Relaxed structures from a DFT study of these cases:
- As on Ga's site with added H near the interface of Al2O3 on As-terminated In0.5Ga0.5As(001)
- As on Ga's site near the interface of Al2O3 on As-terminated In0.5Ga0.5As(001)

They can include metastable forms and reference structures, such as a clean host or a free molecule. Learned potentials proposed many of the starting structures, and made any amorphous part.

A periodic cell (Al58As57Ga23H5In24O81, charge +1), relaxed in r2SCAN:
248
Lattice="11.849 0 0 0 11.7451 0 -0.5169 -0.4714 31.2563" pbc="T T T"
As 0.937 0.739 0.22
As 7.948 2.07 0.242
As 4.141 4.713 0.209
As 8.12 7.737 0.257
As 10.649 4.836 0.403
H 5.245 5.741 0.404
As 0.672 6.499 0.489
As 3.474 9.356 0.637
As 9.601 9.699 0.638
In 5.803 8.72 1.541
In 11.813 2.758 1.551
Ga 2.659 11.477 1.592
Ga 8.521 0.004 1.736
In 5.729 2.949 1.673
Ga 2.624 5.716 1.898
Ga 9.01 5.943 1.859
In 11.699 8.61 1.871
As 4.114 1.311 3.009
As 10.093 1.383 3.096
As 7.396 4.42 3.112
As 4.192 7.193 3.177
As 7.256 10.169 3.207
As 1.42 4.115 3.298
As 1.399 10.14 3.291
As 10.143 7.292 3.512
Ga 8.714 2.837 4.553
Ga 2.818 8.653 4.649
In 5.663 11.668 4.626
Ga 2.857 2.726 4.663
In 5.723 5.722 4.684
In 11.58 11.609 4.654
In 11.726 5.649 4.765
Ga 8.655 8.752 4.762
As 7.365 1.346 6.048
As 1.421 1.286 6.112
As 1.453 7.213 6.143
As 4.139 10.155 6.142
As 4.178 4.198 6.162
As 10.036 4.236 6.161
As 7.293 7.226 6.164
As 10.041 10.175 6.207
Ga 2.821 5.753 7.546
Ga 8.678 -0.093 7.604
In 11.634 2.706 7.578
In 5.83 2.771 7.592
Ga 8.675 5.749 7.602
In 5.724 8.698 7.643
In 11.662 8.653 7.618
Ga 2.692 11.528 7.596
As 4.224 1.206 9.013
As 1.333 4.353 8.982
As 10.054 1.305 9.1
As 7.332 4.293 9.105
As 4.135 7.179 9.076
As 10.046 7.194 9.088
As 1.381 10.116 9.125
As 7.327 10.188 9.087
H 4.11 4.029 9.31
As 3.161 3.169 10.175
Ga 8.726 2.826 10.519
Ga 2.77 8.619 10.542
In -0.149 -0.088 10.609
In 11.572 5.713 10.625
In 5.765 5.805 10.589
Ga 8.714 8.732 10.552
In 5.777 11.567 10.686
As 1.483 1.484 11.908
As 7.381 1.411 12.028
As 1.353 7.179 12.013
As 7.347 7.268 12.041
As 4.151 10.038 12.021
As 10.088 10.182 12.048
As 10.063 4.171 12.087
As 4.189 4.343 12.154
Ga 2.747 -0.121 13.273
Ga 8.664 5.706 13.425
Ga 8.767 -0.021 13.5
Ga 2.584 5.69 13.549
In -0.206 8.662 13.524
In -0.131 2.726 13.586
In 5.818 2.784 13.618
In 5.749 8.65 13.624
As 4.115 1.225 14.796
As 1.413 10.265 14.806
As 4.008 7.104 14.934
As 9.964 7.141 14.888
As 7.408 10.285 14.905
As 7.313 4.428 15.068
As 10.126 1.338 15.154
As 1.348 4.229 15.162
Ga 8.772 8.783 16.325
Ga 2.839 8.87 16.258
In 5.614 -0.199 16.393
Ga 2.78 2.522 16.42
Ga 8.698 2.929 16.483
In 11.51 5.787 16.508
In -0.099 -0.238 16.629
In 5.506 5.717 16.601
As 0.754 7.979 17.495
As 6.575 7.972 17.508
H 8.416 0.322 17.739
As 2.118 0.574 17.781
As 7.313 1.365 17.779
As 4.56 3.511 17.752
As 10.633 9.46 17.935
As 4.649 9.588 17.854
As 9.977 4.507 18.25
H 1.099 7.706 18.946
Al 3.009 3.961 19.44
O 9.614 -0.232 19.733
O 1.406 4.676 19.744
O 6.872 5.908 19.818
Al -0.164 3.758 19.863
Al 6.915 7.859 19.908
O 0.001 1.972 19.956
Al 8.625 5.72 19.974
Al 1.575 1.068 20.076
Al 7.466 1.759 20.213
O 6.941 9.636 20.172
O 4.54 0.362 20.304
O 8.77 7.496 20.395
Al 10.407 1.062 20.497
O 9.139 2.348 20.517
Al 8.343 10.679 20.511
O 2.75 2.5 20.62
O 3.821 5.176 20.552
Al 5.647 10.844 20.65
O 6.09 2.807 20.708
Al 4.495 1.97 20.77
Al 5.472 5.763 20.876
O 7.145 0.179 20.97
Al 2.13 5.854 21.037
O 5.454 7.533 21.082
O 1.149 -0.108 21.278
O 2.636 7.531 21.404
O 11.147 3.88 21.587
O 8.738 4.97 21.6
O 0.386 6.404 21.593
Al 9.853 8.252 21.654
O -0.299 8.906 21.839
O 9.135 9.877 21.873
Al 9.339 3.337 22.015
Al 4.142 8.333 22.011
O 4.742 10.05 22.019
O 10.505 0.751 22.275
O 6.237 5.145 22.403
Al 1.084 7.865 22.388
Al 0.662 10.415 22.367
O 4.405 2.668 22.498
Al 6.175 3.345 22.461
O 1.986 4.777 22.498
O 7.793 2.562 22.635
Al 0.184 5.005 22.627
Al 2.715 3.221 22.775
Al 7.925 5.912 22.92
O 9.297 7.17 22.983
O 1.943 9.407 23.03
Al 9.742 10.854 23.216
Al 11.412 1.852 23.341
O 1.242 2.429 23.315
Al 4.798 10.985 23.584
O 5.895 0.756 23.737
O 10.101 3.011 23.673
O 4.108 7.726 23.714
O 11.419 10.739 23.815
O 8.479 0.03 24.006
Al 7.479 1.486 24.006
O 3.538 0.521 24.119
O 1.237 7.304 24.088
O 7.098 7.077 24.218
O 6.115 3.16 24.309
O -0.401 5.178 24.316
Al 4.642 1.945 24.435
O 8.313 4.864 24.381
O 6.142 10.018 24.371
O 9.068 9.447 24.525
O 3.228 3.307 24.622
Al 8.82 7.725 24.619
Al 2.588 8.573 24.561
Al 5.404 7.194 24.779
Al 9.959 4.306 24.899
O 3.774 9.973 24.85
O -0.041 1.406 25.023
Al 7.726 10.455 24.961
Al 6.684 4.629 25.109
Al 1.521 2.391 25.219
O 5.125 5.489 25.266
Al 0.825 6.084 25.321
Al -0.129 -0.288 25.399
Al 3.024 -0.295 25.672
O 7.905 1.668 25.801
Al 3.614 4.622 25.81
O 2.485 5.903 25.938
O 1.36 10.741 25.934
O 9.58 6.966 25.954
Al 5.329 9.853 25.992
O 0.982 3.69 26.243
O 2.46 1.304 26.285
O 4.948 1.968 26.259
O 5.339 8.094 26.314
O 2.244 8.437 26.321
O 9.864 3.459 26.444
O 10.317 0.027 26.48
Al 9.539 1.664 26.59
O 7.12 10.26 26.597
Al 6.564 2.324 26.762
O 6.824 4.089 26.755
O 0.307 6.7 26.912
O 4.421 11.112 26.88
Al 10.596 7.544 27.239
O 11.154 9.242 27.263
Al 1.146 9.551 27.341
O 3.525 3.854 27.449
Al 3.509 2.035 27.534
Al 2.159 6.981 27.473
Al 1.107 3.653 27.981
Al 5.219 7.616 28.046
Al 10.631 10.815 27.99
O 3.846 6.524 28.248
Al 9.699 3.704 28.294
Al 6.763 4.84 28.35
Al 7.697 10.016 28.261
O 9.388 1.927 28.364
O 6.908 2.02 28.429
O 6.6 6.576 28.425
O 8.409 8.461 28.374
O 0.472 11.124 28.375
O 1.86 2.13 28.619
Al 4.759 11.216 28.645
O 11.357 4.102 28.686
O 1.695 5.286 28.703
O 1.781 8.439 28.662
O 9.058 11.108 28.728
O 8.472 4.906 28.762
O 10.347 6.755 28.833
O 4.714 9.154 28.784
O 4.459 1.335 28.9
Al 3.626 4.888 28.972
O 6.554 11.172 29.015
Al 8.447 6.852 29.087
Al 8.011 0.803 29.201
O 5.431 4.094 29.223
O 2.982 11.034 29.186
Al 1.56 0.456 29.341
Al -0.074 5.735 29.332
Al 3.068 9.271 29.581
Al 5.676 2.349 29.697
H 9.503 9.432 30.465

A periodic cell (Al58As57Ga23H5In24O81, charge +1), relaxed in r2SCAN:
248
Lattice="11.849 0 0 0 11.7451 0 -0.5169 -0.4714 31.2563" pbc="T T T"
As 0.936 0.72 0.217
As 7.955 2.062 0.242
As 4.135 4.677 0.193
As 8.125 7.724 0.253
As 10.647 4.817 0.394
H 5.232 5.71 0.4
As 0.669 6.481 0.481
As 3.479 9.341 0.63
As 9.607 9.686 0.629
In 11.811 2.74 1.542
In 5.806 8.704 1.531
Ga 2.657 11.453 1.591
Ga 8.527 -0.009 1.726
In 5.733 2.925 1.669
Ga 2.618 5.681 1.878
Ga 9.013 5.925 1.854
In 11.698 8.591 1.863
As 4.112 1.293 3.001
As 10.096 1.37 3.086
As 7.4 4.399 3.105
As 4.188 7.154 3.142
As 7.263 10.155 3.193
As 1.414 4.095 3.29
As 1.401 10.108 3.289
As 10.146 7.274 3.507
Ga 8.715 2.814 4.55
Ga 2.813 8.586 4.625
In 5.665 11.647 4.611
In 11.587 11.599 4.636
Ga 2.854 2.708 4.654
In 5.72 5.705 4.663
In 11.722 5.626 4.763
Ga 8.658 8.74 4.751
As 7.352 1.339 6.04
As 1.431 1.263 6.103
As 4.178 4.191 6.148
As 7.29 7.208 6.142
As 4.145 10.079 6.075
As 10.038 4.211 6.161
As 1.458 7.161 6.162
As 10.046 10.171 6.188
Ga 2.748 11.474 7.513
Ga 8.675 -0.101 7.582
In 11.672 2.713 7.582
In 5.823 2.781 7.576
Ga 2.85 5.713 7.579
Ga 8.669 5.74 7.581
In 11.666 8.646 7.596
In 5.733 8.684 7.628
As 4.306 1.079 8.879
As 1.361 4.318 9.028
As 10.032 1.335 9.068
As 7.327 4.285 9.09
As 4.125 7.197 9.07
As 9.996 7.237 9.056
As 1.407 10.115 9.083
As 7.34 10.172 9.073
H 3.384 1.962 9.678
In 11.631 -0.144 10.5
Ga 8.72 2.841 10.533
In 5.71 5.759 10.541
In 11.558 5.774 10.529
Ga 2.747 8.622 10.553
Ga 8.678 8.72 10.558
In 5.795 11.564 10.636
As 1.941 3.615 11.364
As 7.368 1.412 12.017
As 1.346 7.187 12.011
As 7.296 7.229 12.022
As 4.191 10.026 11.996
As 1.36 1.317 12.057
As 10.074 4.217 12.056
As 10.071 10.18 12.05
As 4.163 4.333 12.169
Ga 2.862 -0.19 13.347
Ga 8.653 5.714 13.414
Ga 8.751 -0.01 13.495
In -0.199 8.672 13.523
In 5.823 2.798 13.612
Ga 2.666 5.767 13.573
In 5.758 8.644 13.629
In -0.222 2.774 13.67
As 4.131 1.258 14.828
As 1.404 10.284 14.827
As 9.957 7.155 14.88
As 7.405 10.29 14.905
As 3.997 7.188 15.001
As 7.301 4.449 15.07
As 10.069 1.342 15.195
As 1.366 4.268 15.153
Ga 8.774 8.795 16.328
Ga 2.833 8.925 16.325
In 5.632 -0.18 16.409
Ga 2.759 2.558 16.431
Ga 8.67 2.962 16.509
In 11.51 5.807 16.503
In -0.111 -0.208 16.646
In 5.498 5.747 16.609
As 0.746 7.998 17.515
As 6.58 7.994 17.524
As 4.559 3.533 17.747
H 8.418 0.36 17.759
As 2.112 0.599 17.783
As 7.304 1.39 17.802
As 10.628 9.48 17.939
As 4.67 9.631 17.899
As 9.981 4.521 18.251
H 1.069 7.712 18.967
Al 3.012 3.967 19.443
O 9.609 -0.225 19.741
O 1.408 4.681 19.747
O 6.876 5.912 19.822
Al -0.162 3.763 19.867
Al 6.922 7.862 19.919
O 0.001 1.978 19.962
Al 8.629 5.725 19.978
Al 1.577 1.077 20.084
Al 7.463 1.768 20.235
O 6.947 9.635 20.188
O 4.527 0.369 20.314
O 8.776 7.499 20.4
Al 10.407 1.067 20.502
O 9.141 2.355 20.521
Al 8.339 10.687 20.523
O 2.752 2.509 20.626
O 3.823 5.179 20.558
Al 5.634 10.839 20.632
O 6.082 2.817 20.714
Al 4.492 1.973 20.785
Al 5.475 5.765 20.879
O 7.133 0.182 20.969
Al 2.131 5.858 21.04
O 5.457 7.534 21.086
O 1.151 -0.103 21.28
O 2.637 7.535 21.404
O 11.147 3.887 21.59
O 8.739 4.974 21.604
O 0.387 6.408 21.595
Al 9.856 8.257 21.659
O -0.296 8.911 21.839
O 9.138 9.882 21.879
Al 9.341 3.342 22.019
Al 4.144 8.335 22.012
O 4.739 10.05 22.016
O 10.507 0.756 22.279
O 6.239 5.149 22.407
Al 1.086 7.869 22.39
Al 0.664 10.419 22.369
O 4.404 2.673 22.508
Al 6.174 3.351 22.467
O 1.987 4.783 22.502
O 7.792 2.562 22.63
Al 0.185 5.012 22.631
Al 2.715 3.228 22.782
Al 7.927 5.917 22.924
O 9.3 7.174 22.986
O 1.944 9.41 23.032
Al 9.745 10.857 23.221
Al 11.413 1.856 23.345
O 1.242 2.434 23.317
Al 4.801 10.986 23.581
O 5.896 0.758 23.738
O 10.1 3.014 23.676
O 4.109 7.725 23.714
O 11.422 10.743 23.817
O 8.48 0.033 24.006
Al 7.479 1.489 24.008
O 3.539 0.522 24.118
O 1.238 7.306 24.089
O 7.101 7.081 24.22
O 6.12 3.161 24.311
O -0.4 5.181 24.319
Al 4.643 1.945 24.438
O 8.315 4.866 24.383
O 6.145 10.02 24.369
O 9.071 9.451 24.528
O 3.229 3.309 24.626
Al 8.823 7.729 24.622
Al 2.591 8.575 24.562
Al 5.405 7.194 24.778
O 3.777 9.974 24.849
Al 9.961 4.309 24.904
O -0.038 1.408 25.025
Al 7.726 10.458 24.96
Al 6.687 4.63 25.113
Al 1.523 2.392 25.221
O 5.128 5.489 25.267
Al 0.827 6.086 25.323
Al -0.126 -0.286 25.401
Al 3.027 -0.295 25.671
O 7.907 1.668 25.803
Al 3.617 4.624 25.812
O 2.488 5.904 25.938
O 1.364 10.74 25.933
O 9.583 6.966 25.953
Al 5.331 9.853 25.989
O 0.984 3.692 26.244
O 2.463 1.304 26.285
O 4.951 1.968 26.26
O 5.34 8.095 26.312
O 2.247 8.438 26.321
O 9.866 3.459 26.447
O 10.319 0.029 26.481
Al 9.54 1.665 26.593
O 7.121 10.26 26.596
Al 6.566 2.324 26.765
O 6.827 4.088 26.756
O 0.31 6.701 26.914
O 4.423 11.113 26.878
Al 10.598 7.546 27.239
O 11.157 9.243 27.261
Al 1.149 9.552 27.34
O 3.527 3.853 27.449
Al 3.511 2.033 27.535
Al 2.163 6.981 27.474
Al 1.112 3.652 27.982
Al 5.223 7.616 28.044
Al 10.634 10.815 27.989
O 3.851 6.523 28.247
Al 9.703 3.703 28.299
Al 6.768 4.841 28.35
Al 7.7 10.014 28.259
O 9.39 1.926 28.366
O 6.91 2.019 28.431
O 6.605 6.577 28.42
O 8.414 8.46 28.369
O 0.475 11.124 28.371
O 1.862 2.128 28.619
Al 4.762 11.215 28.644
O 11.362 4.103 28.684
O 1.7 5.288 28.699
O 1.783 8.439 28.661
O 9.061 11.107 28.726
O 8.476 4.907 28.761
O 10.351 6.756 28.832
O 4.718 9.154 28.781
O 4.463 1.334 28.9
Al 3.63 4.886 28.971
O 6.557 11.17 29.014
Al 8.451 6.852 29.085
Al 8.013 0.801 29.202
O 5.436 4.095 29.221
O 2.986 11.032 29.184
Al 1.564 0.453 29.342
Al -0.068 5.737 29.324
Al 3.072 9.269 29.578
Al 5.677 2.351 29.699
H 9.515 9.41 30.456

A periodic cell (Al58As57Ga23H5In24O81, net moment 1 μB), relaxed in r2SCAN:
248
Lattice="11.849 0 0 0 11.7451 0 -0.5169 -0.4714 31.2563" pbc="T T T"
As 0.93 0.748 0.202
As 7.946 2.067 0.234
As 4.12 4.685 0.181
As 8.12 7.74 0.239
As 10.646 4.832 0.385
H 5.223 5.712 0.384
As 0.669 6.497 0.482
As 3.474 9.365 0.625
As 9.604 9.699 0.62
In 11.804 2.757 1.548
In 5.797 8.717 1.536
Ga 2.65 11.482 1.578
Ga 8.525 0 1.727
In 5.718 2.935 1.664
Ga 9.004 5.94 1.84
Ga 2.616 5.695 1.883
In 11.69 8.607 1.867
As 4.111 1.299 2.999
As 10.087 1.383 3.085
As 7.384 4.417 3.08
As 4.187 7.173 3.141
As 7.259 10.168 3.192
As 1.412 4.108 3.293
As 1.393 10.144 3.266
As 10.134 7.284 3.498
Ga 8.69 2.834 4.535
Ga 2.81 8.636 4.604
In 11.582 11.612 4.645
In 5.665 11.659 4.626
Ga 2.853 2.715 4.657
In 5.722 5.719 4.664
In 11.713 5.642 4.77
Ga 8.653 8.75 4.757
As 7.346 1.359 6.048
As 1.427 1.273 6.102
As 4.178 4.204 6.136
As 10 4.226 6.131
As 1.452 7.222 6.11
As 7.285 7.223 6.15
As 4.141 10.101 6.089
As 10.041 10.18 6.194
In 11.657 2.76 7.543
Ga 2.8 5.742 7.517
Ga 2.746 11.499 7.54
Ga 8.677 -0.086 7.597
In 5.802 2.788 7.597
Ga 8.668 5.753 7.595
In 11.657 8.645 7.61
In 5.721 8.688 7.647
As 4.278 1.116 8.927
As 1.341 4.362 8.903
As 10.066 1.341 9.066
As 7.329 4.285 9.101
As 4.118 7.164 9.059
As 10.018 7.215 9.086
As 1.412 10.109 9.091
As 7.341 10.177 9.081
H 3.379 2.03 9.769
In 11.656 -0.141 10.53
Ga 8.734 2.829 10.532
In 11.626 5.714 10.515
In 5.694 5.731 10.571
Ga 2.762 8.602 10.55
Ga 8.687 8.711 10.56
In 5.787 11.569 10.644
As 2.118 3.442 11.232
As 7.385 1.399 12.027
As 1.366 7.159 12.014
As 7.303 7.216 12.018
As 4.202 10.003 12.007
As 1.359 1.243 12.147
As 10.098 4.205 12.052
As 10.084 10.164 12.053
As 4.212 4.33 12.257
Ga 8.669 5.703 13.406
Ga 2.851 11.494 13.383
Ga 8.772 -0.026 13.501
In -0.177 8.653 13.52
In 5.859 2.793 13.636
Ga 2.678 5.738 13.578
In 5.765 8.615 13.637
In -0.186 2.768 13.653
As 4.143 1.235 14.826
As 9.97 7.144 14.882
As 1.425 10.226 14.884
As 7.417 10.272 14.909
As 3.996 7.171 15.029
As 7.338 4.435 15.092
As 10.098 1.339 15.194
As 1.379 4.253 15.167
Ga 8.79 8.784 16.334
In 5.642 -0.197 16.404
Ga 2.774 2.535 16.43
Ga 2.843 8.883 16.387
Ga 8.7 2.944 16.509
In 11.52 5.792 16.502
In 5.519 5.726 16.609
In -0.106 -0.226 16.651
As 6.593 7.982 17.536
As 0.741 7.969 17.566
H 8.423 0.347 17.759
As 2.116 0.592 17.8
As 7.313 1.381 17.791
As 4.566 3.51 17.769
As 4.7 9.63 17.935
As 10.631 9.466 17.962
As 9.986 4.514 18.261
H 1.017 7.649 19.022
Al 3.007 3.964 19.442
O 9.602 -0.229 19.751
O 1.405 4.677 19.75
O 6.881 5.899 19.831
Al -0.166 3.759 19.868
Al 6.928 7.85 19.923
O -0.001 1.974 19.971
Al 8.636 5.714 19.979
Al 1.577 1.073 20.094
Al 7.464 1.758 20.211
O 6.951 9.617 20.204
O 4.506 0.373 20.324
O 8.778 7.487 20.407
Al 10.403 1.063 20.504
O 9.136 2.347 20.526
Al 8.329 10.683 20.528
O 3.821 5.176 20.56
Al 5.609 10.822 20.588
O 2.741 2.518 20.662
O 6.097 2.817 20.711
Al 4.499 1.985 20.765
O 7.114 0.175 20.947
Al 5.476 5.755 20.879
Al 2.129 5.856 21.038
O 5.457 7.521 21.089
O 1.145 -0.103 21.291
O 2.634 7.533 21.401
O 11.147 3.878 21.594
O 8.743 4.968 21.61
O 0.384 6.405 21.594
Al 9.853 8.256 21.658
O -0.3 8.908 21.841
O 9.136 9.881 21.884
Al 9.339 3.335 22.021
Al 4.144 8.329 22.004
O 4.73 10.045 22
O 10.502 0.752 22.283
O 6.241 5.144 22.411
Al 1.083 7.866 22.386
Al 0.658 10.415 22.373
O 4.416 2.672 22.501
Al 6.181 3.344 22.464
O 1.987 4.78 22.5
O 7.795 2.558 22.641
Al 0.185 5.007 22.628
Al 2.712 3.213 22.737
Al 7.928 5.914 22.922
O 9.298 7.173 22.988
O 1.938 9.407 23.032
Al 9.743 10.861 23.221
Al 11.414 1.858 23.339
O 1.241 2.434 23.304
Al 4.798 10.986 23.562
O 5.893 0.754 23.744
O 10.1 3.01 23.68
O 4.106 7.724 23.709
O 11.417 10.739 23.821
O 8.474 0.032 24.006
Al 7.475 1.488 24.013
O 3.535 0.523 24.104
O 1.237 7.303 24.085
O 7.098 7.079 24.218
O 6.121 3.157 24.312
O 11.444 5.181 24.314
Al 4.637 1.948 24.427
O 8.314 4.866 24.384
O 6.138 10.011 24.354
O 9.066 9.449 24.531
O 3.225 3.307 24.61
Al 8.819 7.727 24.621
Al 2.588 8.573 24.557
Al 5.402 7.194 24.772
O 3.773 9.976 24.838
Al 9.959 4.308 24.903
Al 7.717 10.454 24.95
O -0.03 1.41 25.017
Al 6.683 4.631 25.106
Al 1.529 2.399 25.204
O 5.124 5.488 25.259
Al 0.826 6.082 25.317
Al -0.125 -0.28 25.4
Al 3.025 -0.291 25.659
O 7.902 1.668 25.806
Al 3.611 4.622 25.798
O 2.487 5.907 25.931
O 1.363 10.743 25.928
O 9.578 6.963 25.952
Al 5.322 9.855 25.977
O 0.983 3.7 26.227
O 2.462 1.308 26.273
O 4.944 1.973 26.253
O 5.333 8.097 26.305
O 2.245 8.44 26.316
O 9.863 3.461 26.448
O 10.319 0.038 26.477
Al 9.533 1.669 26.596
O 7.11 10.262 26.585
Al 6.558 2.329 26.761
O 6.822 4.092 26.751
O 0.306 6.707 26.9
O 4.42 11.117 26.866
Al 10.595 7.548 27.234
O 11.153 9.247 27.254
Al 1.146 9.556 27.334
O 3.519 3.858 27.439
Al 3.506 2.038 27.526
Al 2.155 6.982 27.469
Al 1.108 3.662 27.966
Al 5.215 7.621 28.037
Al 10.628 10.818 27.983
O 3.844 6.528 28.241
Al 7.693 10.018 28.248
Al 9.698 3.707 28.303
Al 6.762 4.848 28.343
O 9.384 1.931 28.368
O 6.902 2.022 28.426
O 6.598 6.583 28.411
O 8.413 8.464 28.353
O 0.469 11.128 28.362
O 1.856 2.135 28.602
Al 4.755 11.219 28.633
O 11.36 4.107 28.674
O 1.691 5.297 28.687
O 1.777 8.443 28.655
O 9.052 11.112 28.713
O 8.47 4.914 28.754
O 10.349 6.76 28.827
O 4.708 9.16 28.77
O 4.456 1.339 28.891
Al 3.625 4.891 28.964
O 6.549 11.171 29.003
Al 8.447 6.86 29.082
Al 8.004 0.804 29.202
O 5.429 4.1 29.21
O 2.977 11.038 29.166
Al 1.556 0.462 29.331
Al -0.076 5.737 29.333
Al 3.064 9.277 29.573
Al 5.669 2.356 29.697
H 9.518 9.428 30.449

A periodic cell (Al58As57Ga23H5In24O81, charge -1), relaxed in r2SCAN:
248
Lattice="11.849 0 0 0 11.7451 0 -0.5169 -0.4714 31.2563" pbc="T T T"
As 0.925 0.744 0.192
As 7.931 2.057 0.235
As 4.095 4.635 0.16
As 8.104 7.725 0.226
As 10.619 4.801 0.373
H 5.195 5.662 0.384
As 0.643 6.47 0.482
As 3.463 9.354 0.619
As 9.588 9.682 0.614
In 5.777 8.689 1.543
In 11.778 2.736 1.556
Ga 2.632 11.466 1.583
Ga 8.508 -0.023 1.731
In 5.697 2.901 1.681
Ga 8.977 5.914 1.831
Ga 2.59 5.648 1.87
In 11.666 8.585 1.874
As 4.086 1.276 3.012
As 10.062 1.36 3.083
As 7.354 4.4 3.082
As 4.168 7.118 3.114
As 7.241 10.145 3.189
As 1.382 4.086 3.298
As 1.372 10.126 3.258
As 10.104 7.257 3.492
Ga 8.658 2.809 4.54
Ga 2.795 8.59 4.567
In 5.649 11.633 4.64
Ga 2.825 2.698 4.679
In 5.68 5.68 4.688
In 11.566 11.601 4.65
In 11.68 5.621 4.784
Ga 8.628 8.722 4.764
As 4.124 10.035 6.046
As 1.386 1.267 6.108
As 7.313 1.352 6.059
As 9.961 4.2 6.13
As 1.429 7.214 6.092
As 4.126 4.191 6.168
As 7.251 7.199 6.154
As 10.02 10.163 6.186
Ga 2.753 11.466 7.482
Ga 8.665 -0.094 7.596
In 5.71 2.713 7.639
In 11.671 2.827 7.579
Ga 2.688 5.714 7.56
Ga 8.624 5.716 7.605
In 11.64 8.63 7.606
In 5.698 8.671 7.663
As 4.161 1.064 8.923
As 1.389 4.29 9.007
As 10.062 1.349 9.051
As 7.27 4.25 9.111
As 4.091 7.14 9.065
As 10.008 7.184 9.074
As 1.412 10.093 9.069
As 7.361 10.141 9.081
H 2.596 3.218 10.233
In -0.156 -0.11 10.498
Ga 8.707 2.806 10.534
In 11.64 5.687 10.461
In 5.662 5.722 10.611
Ga 2.762 8.601 10.553
Ga 8.715 8.703 10.555
In 5.754 11.563 10.557
As 3.439 2.3 11.175
As 7.323 1.406 12.023
As 10.084 4.227 12.03
As 1.328 7.169 12.008
As 7.31 7.23 12.011
As 4.173 10.038 12.009
As 10.105 10.198 12.034
As 1.383 1.286 12.146
As 4.216 4.436 12.4
Ga 8.678 5.729 13.406
Ga 2.788 11.496 13.42
Ga 8.759 -0.001 13.462
In -0.187 8.677 13.516
In -0.167 2.849 13.623
Ga 2.632 5.817 13.612
In 5.751 8.639 13.61
In 5.877 2.876 13.679
As 4.155 1.246 14.813
As 9.976 7.167 14.89
As 1.427 10.195 14.933
As 7.426 10.282 14.893
As 10.14 1.353 15.147
As 7.4 4.458 15.134
As 3.998 7.204 15.061
As 1.388 4.281 15.192
Ga 8.794 8.807 16.334
In 5.662 -0.178 16.383
Ga 2.801 2.53 16.426
Ga 2.856 8.893 16.449
Ga 8.764 2.954 16.5
In 11.524 5.819 16.512
In -0.101 -0.213 16.646
In 5.542 5.74 16.604
As 6.603 8.002 17.548
As 0.738 7.983 17.611
H 8.45 0.344 17.749
As 2.118 0.606 17.811
As 7.354 1.393 17.763
As 4.58 3.518 17.78
As 10.626 9.488 17.977
As 4.737 9.673 17.971
As 10.009 4.524 18.275
H 0.971 7.641 19.07
Al 3.015 3.969 19.443
O 9.601 -0.22 19.762
O 1.416 4.682 19.758
O 6.897 5.896 19.836
Al -0.155 3.764 19.875
Al 6.943 7.846 19.929
O 0.008 1.977 19.985
Al 8.652 5.711 19.985
Al 1.588 1.076 20.104
Al 7.476 1.758 20.181
O 6.964 9.606 20.229
O 4.49 0.382 20.339
O 8.791 7.484 20.413
Al 10.41 1.069 20.509
O 9.142 2.352 20.531
Al 8.326 10.687 20.535
Al 5.591 10.811 20.544
O 3.83 5.177 20.568
O 2.745 2.532 20.686
O 6.119 2.82 20.707
Al 4.514 1.999 20.755
O 7.101 0.18 20.913
Al 5.489 5.75 20.88
Al 2.139 5.859 21.042
O 5.467 7.514 21.093
O 1.151 -0.1 21.302
O 2.641 7.537 21.403
O 11.159 3.876 21.604
O 8.756 4.969 21.618
O 0.392 6.407 21.598
Al 9.859 8.263 21.661
O -0.293 8.91 21.846
O 9.145 9.889 21.889
Al 9.347 3.334 22.027
Al 4.156 8.328 22.001
O 4.73 10.044 21.987
O 10.508 0.758 22.289
O 6.254 5.142 22.414
Al 1.09 7.868 22.389
Al 0.663 10.416 22.38
O 4.435 2.679 22.497
Al 6.197 3.342 22.462
O 1.997 4.785 22.504
Al 0.196 5.009 22.633
O 7.809 2.56 22.652
Al 2.722 3.21 22.71
Al 7.939 5.916 22.925
O 9.306 7.178 22.991
O 1.94 9.408 23.038
Al 9.752 10.873 23.222
Al 11.425 1.865 23.338
O 1.252 2.44 23.297
Al 4.805 10.988 23.546
O 5.902 0.754 23.746
O 10.109 3.012 23.688
O 4.114 7.724 23.707
O 11.422 10.743 23.826
O 8.478 0.036 24.008
Al 7.479 1.493 24.022
O 3.542 0.526 24.094
O 1.248 7.299 24.084
O 7.106 7.082 24.219
O 6.131 3.156 24.312
O -0.4 5.184 24.316
O 6.144 10.01 24.344
Al 4.644 1.951 24.421
O 8.322 4.869 24.389
O 9.072 9.452 24.534
O 3.236 3.309 24.602
Al 8.825 7.732 24.623
Al 2.597 8.572 24.556
Al 5.409 7.194 24.771
O 3.78 9.979 24.83
Al 9.967 4.309 24.91
Al 7.72 10.455 24.943
O -0.012 1.414 25.012
Al 6.691 4.629 25.106
Al 1.545 2.408 25.193
O 5.133 5.488 25.256
Al 0.838 6.075 25.316
Al -0.115 -0.271 25.402
Al 3.033 -0.287 25.65
O 7.904 1.668 25.814
Al 3.619 4.622 25.793
O 2.501 5.913 25.929
O 1.373 10.746 25.924
O 9.585 6.964 25.951
Al 5.326 9.857 25.968
O 0.996 3.712 26.215
O 2.47 1.312 26.264
O 4.948 1.975 26.25
O 5.336 8.1 26.3
O 2.256 8.444 26.314
O 10.329 0.049 26.478
O 9.868 3.461 26.455
Al 9.532 1.673 26.607
O 7.112 10.263 26.578
Al 6.559 2.329 26.769
O 6.826 4.091 26.751
O 0.314 6.712 26.891
O 4.424 11.119 26.859
Al 10.605 7.549 27.23
O 11.158 9.251 27.249
Al 1.154 9.56 27.331
O 3.522 3.86 27.435
Al 3.508 2.04 27.523
Al 2.161 6.984 27.47
Al 1.117 3.67 27.957
Al 5.218 7.625 28.034
Al 10.633 10.821 27.983
O 3.85 6.53 28.241
Al 7.697 10.02 28.241
Al 9.703 3.708 28.319
Al 6.767 4.852 28.341
O 8.416 8.466 28.344
O 9.385 1.933 28.377
O 6.901 2.025 28.433
O 6.602 6.587 28.396
O 0.476 11.131 28.353
O 1.857 2.138 28.591
Al 4.756 11.22 28.628
O 11.369 4.109 28.668
O 8.475 4.921 28.747
O 1.695 5.307 28.678
O 1.78 8.446 28.651
O 9.053 11.115 28.705
O 10.356 6.762 28.821
O 4.709 9.163 28.764
O 4.459 1.34 28.885
Al 3.632 4.89 28.965
O 6.55 11.169 28.995
Al 8.451 6.864 29.08
Al 8 0.803 29.211
O 5.434 4.107 29.206
O 2.979 11.04 29.16
Al 1.558 0.466 29.331
Al -0.072 5.737 29.337
Al 3.067 9.278 29.575
Al 5.664 2.361 29.708
H 9.513 9.412 30.445
